Relaxed structures: Fm-3m PtSn2(110) on P42/mnm TaO2(101)

4 cells of PtSn2(110) on 4 of TaO2(101), with [1-1-2] along [1-1-1]; the film is strained by +0.7% and −4.7% in the plane and +2.6% along its normal. The learned potential PET-MAD placed the film on the substrate, for up to three pairs of terminations. DFT then relaxed up to 6 Å on each side of the interface, with the rest of the substrate held and the rest of the film rigid, and the same atoms of each slab alone.

The interface (80 O, 24 Pt, 48 Sn and 40 Ta atoms), relaxed in r2SCAN+rVV10:
192
Lattice="4.948 5.7118 0 -9.896 11.4236 0 0 0 38.4" pbc="T T F"
O -3.59 4.767 6.649
O 1.358 4.767 6.649
O -8.538 10.479 6.649
O -3.59 10.479 6.649
O 1.124 1.908 6.655
O -3.824 7.62 6.655
O 1.124 7.62 6.655
O -3.824 13.331 6.655
Ta 0.173 0.265 7.419
Ta -2.646 3.123 7.425
Ta 2.302 3.123 7.425
Ta -4.775 5.977 7.419
Ta 0.173 5.977 7.419
Ta -7.594 8.835 7.425
Ta -2.646 8.835 7.425
Ta -4.775 11.689 7.419
O -1.085 4.396 7.842
O -6.033 10.107 7.842
O -1.085 10.107 7.842
O -6.033 15.819 7.842
O -1.385 7.253 7.853
O 3.563 7.253 7.853
O -6.333 12.964 7.853
O -1.385 12.964 7.853
O 1.374 3.368 9.187
O -3.85 6.224 9.181
O 1.098 6.224 9.181
O -3.575 9.08 9.187
O 1.374 9.08 9.187
O -8.798 11.935 9.181
O -3.85 11.935 9.181
O -3.575 14.791 9.187
Ta -0.095 4.629 9.677
Ta -2.381 7.488 9.681
Ta 2.567 7.488 9.681
Ta -5.043 10.341 9.677
Ta -0.095 10.341 9.677
Ta -7.329 13.2 9.681
Ta -2.381 13.2 9.681
Ta -5.043 16.053 9.677
O -0.975 2.878 10.521
O -1.5 5.735 10.519
O 3.448 5.735 10.519
O -5.923 8.589 10.521
O -0.975 8.589 10.521
O -6.448 11.447 10.519
O -1.5 11.447 10.519
O -5.923 14.301 10.521
O 0.947 4.53 11.542
O -3.42 7.388 11.543
O 1.528 7.388 11.543
O -4.002 10.242 11.542
O 0.946 10.242 11.542
O -8.368 13.099 11.543
O -3.42 13.099 11.543
O -4.001 15.954 11.542
Ta 0 2.851 12.297
Ta -2.474 5.707 12.297
Ta 2.474 5.707 12.297
Ta -4.948 8.563 12.297
Ta 0 8.563 12.297
Ta -7.422 11.419 12.297
Ta -2.474 11.419 12.297
Ta -4.948 14.274 12.297
O -1.467 4.046 12.832
O -5.974 6.921 12.792
O -1.02 6.895 12.827
O -1.444 9.774 12.819
O -1.036 1.199 12.866
O -6.398 9.75 12.858
O -5.97 12.61 12.877
O -6.395 15.461 12.892
O -3.56 5.943 14.019
O -3.878 14.592 14.047
O 1.034 3.153 14.077
O 1.395 5.98 14.07
O -3.898 8.793 14.081
O 1.081 8.829 14.075
O -8.5 11.685 14.082
O -3.523 11.695 14.071
Ta -0.041 1.528 14.648
Ta -0.075 7.245 14.633
Ta -2.42 10.063 14.639
Ta -2.395 4.384 14.689
Ta 2.501 4.373 14.662
Ta -5.042 7.189 14.664
Ta -7.332 10.113 14.66
Ta -4.99 12.992 14.69
O -6.493 14.033 15.349
O -0.915 5.432 15.391
O 3.983 5.471 15.42
O -1.601 8.235 15.386
O -6.481 8.323 15.369
O -0.923 11.101 15.42
O -5.829 11.166 15.371
O -1.53 2.58 15.462
O -4.003 7.128 16.415
O 0.983 1.493 16.486
O -3.425 4.356 16.538
O 0.969 7.199 16.483
O -8.354 10.093 16.531
O -3.402 10.056 16.486
O -3.908 13.024 16.506
O 1.507 4.354 16.575
Ta -4.868 11.157 17.237
Ta -4.966 16.761 17.221
Ta -2.545 8.152 17.259
Ta 2.489 8.164 17.272
Ta -0.032 10.972 17.326
Ta -2.379 13.996 17.341
Ta 0.026 5.43 17.364
Ta -7.475 13.893 17.376
O -1.546 6.633 17.548
O -1.057 9.467 17.518
O -5.866 9.621 17.518
O -6.317 12.469 17.501
O -1.347 12.463 17.523
O -6.008 15.264 17.592
O -1.003 3.879 17.674
O 3.594 6.753 17.732
Sn -4.597 7.577 19.745
Sn -2.878 11.963 19.764
Pt 0.611 6.154 19.869
Sn 1.535 8.826 19.933
Pt -8.038 13.51 19.939
Sn -0.345 3.622 19.994
Sn 2.822 4.604 19.999
Pt -7.081 8.851 20.026
Sn -8.989 10.86 19.965
Sn -1.478 8.094 20.065
Pt -0.417 10.738 20.133
Sn -5.987 11.532 20.052
Sn 0.342 1.663 22.324
Sn -0.879 5.961 22.288
Sn 2.126 6.558 22.296
Pt -3.083 7.723 22.348
Sn -5.344 9.33 22.258
Sn -2.114 10.278 22.296
Pt -4.369 11.894 22.342
Sn -6.541 13.688 22.305
Sn -3.446 14.436 22.349
Pt -1.892 3.405 22.372
Sn -3.976 5.185 22.38
Pt -5.534 16.24 22.389
Sn -0.33 3.699 24.668
Sn 2.804 4.508 24.67
Pt 0.619 6.245 24.669
Sn -4.618 7.364 24.67
Sn -1.566 7.983 24.668
Sn 1.567 8.792 24.67
Pt -6.803 9.101 24.669
Pt -0.618 10.529 24.669
Sn -8.989 10.839 24.668
Sn -5.855 11.648 24.67
Sn -2.803 12.267 24.668
Pt -8.04 13.385 24.669
Sn 0.33 1.652 27.013
Pt -1.855 3.389 27.012
Sn -4.04 5.127 27.011
Sn -0.907 5.936 27.013
Sn 2.144 6.555 27.011
Pt -3.092 7.673 27.012
Sn -5.277 9.411 27.011
Sn -2.144 10.22 27.013
Pt -4.329 11.957 27.012
Sn -6.515 13.695 27.011
Sn -3.381 14.504 27.013
Pt -5.566 16.241 27.012
Pt 0.618 6.246 29.272
Pt -6.804 9.102 29.272
Pt -0.619 10.53 29.272
Pt -8.041 13.386 29.272
Sn -0.304 3.697 29.362
Sn 2.774 4.511 29.359
Sn -4.648 7.367 29.359
Sn -1.541 7.981 29.362
Sn 1.537 8.795 29.359
Sn -8.963 10.837 29.362
Sn -5.885 11.651 29.359
Sn -2.778 12.265 29.362
Pt -1.86 3.393 31.5
Pt -3.097 7.677 31.5
Pt -4.334 11.961 31.5
Pt -5.571 16.245 31.5
Sn 0.348 1.668 31.77
Sn -4.069 5.117 31.766
Sn -0.889 5.952 31.77
Sn 2.116 6.545 31.766
Sn -5.306 9.401 31.766
Sn -2.126 10.236 31.77
Sn -6.543 13.685 31.766
Sn -3.363 14.52 31.77

The strained slab of Fm-3m PtSn2(110) alone (24 Pt and 48 Sn atoms), relaxed in r2SCAN+rVV10:
72
Lattice="4.948 5.7118 0 -9.896 11.4236 0 0 0 25.6" pbc="T T F"
Sn -0.339 3.663 6.861
Sn 2.855 4.552 6.861
Sn -4.567 7.408 6.861
Sn -1.576 7.946 6.861
Sn 1.618 8.836 6.861
Sn -8.998 10.802 6.861
Sn -5.804 11.692 6.861
Sn -2.813 12.23 6.861
Pt 0.64 6.249 7.198
Pt -6.782 9.105 7.198
Pt -0.597 10.533 7.198
Pt -8.019 13.389 7.198
Sn 0.302 1.665 9.29
Sn -3.971 5.121 9.29
Sn -0.934 5.949 9.29
Sn 2.214 6.549 9.29
Sn -5.208 9.405 9.29
Sn -2.171 10.232 9.29
Sn -6.445 13.689 9.29
Sn -3.409 14.516 9.29
Pt -1.834 3.393 9.37
Pt -3.071 7.677 9.37
Pt -4.308 11.961 9.37
Pt -5.545 16.245 9.37
Sn -0.308 3.702 11.627
Sn 2.825 4.511 11.629
Pt 0.641 6.249 11.628
Sn -4.597 7.367 11.629
Sn -1.545 7.986 11.627
Sn 1.588 8.795 11.629
Pt -6.781 9.105 11.628
Pt -0.596 10.533 11.628
Sn -8.967 10.842 11.627
Sn -5.834 11.651 11.629
Sn -2.782 12.27 11.627
Pt -8.018 13.389 11.628
Sn 0.351 1.656 13.972
Pt -1.833 3.393 13.971
Sn -4.019 5.13 13.97
Sn -0.886 5.939 13.972
Sn 2.166 6.558 13.97
Pt -3.07 7.677 13.971
Sn -5.256 9.414 13.97
Sn -2.123 10.223 13.972
Pt -4.307 11.96 13.971
Sn -6.493 13.698 13.97
Sn -3.36 14.507 13.972
Pt -5.544 16.244 13.971
Pt 0.64 6.25 16.231
Pt -6.782 9.105 16.231
Pt -0.597 10.533 16.231
Pt -8.019 13.389 16.231
Sn -0.282 3.7 16.321
Sn 2.796 4.514 16.318
Sn -4.626 7.37 16.318
Sn -1.519 7.984 16.321
Sn 1.559 8.798 16.318
Sn -8.941 10.84 16.321
Sn -5.863 11.654 16.318
Sn -2.756 12.268 16.321
Pt -1.839 3.396 18.459
Pt -3.076 7.68 18.459
Pt -4.312 11.964 18.459
Pt -5.55 16.248 18.459
Sn 0.37 1.672 18.729
Sn -4.047 5.12 18.725
Sn -0.867 5.955 18.729
Sn 2.138 6.548 18.725
Sn -5.284 9.404 18.725
Sn -2.104 10.239 18.729
Sn -6.521 13.688 18.725
Sn -3.341 14.523 18.729
